Relaxed structures: Cs2GeCS

In Cs2GeCS, one Ge atom in 7 was replaced by Si, Ga or Sb. All runs used one cell of 35 atoms, in which the atoms and the lattice relaxed.

Sb substituting for Ge in Cs2GeCS (P-6m2), 1 in 7, relaxed in PBEsol (GPAW):
{"group": "P-6", "cell": {"a": 9.62, "c": 11.881}, "sites": [["C", "1d", "1/3", "2/3", 0.5], ["C", "3k", 0.0337, 0.2331, 0.5], ["C", "3k", 0.4438, 0.3884, 0.5], ["Cs", "2i", "2/3", "1/3", 0.1592], ["Cs", "6l", 0.0974, 0.4735, 0.1994], ["Cs", "6l", 0.2345, 0.1886, 0.2013], ["Ge", "3k", 0.1029, 0.4851, 0.5], ["Ge", "3k", 0.2265, 0.2017, 0.5], ["S", "1c", "1/3", "2/3", 0], ["S", "3j", 0.0344, 0.237, 0], ["S", "3j", 0.4372, 0.3854, 0], ["Sb", "1f", "2/3", "1/3", 0.5]]}
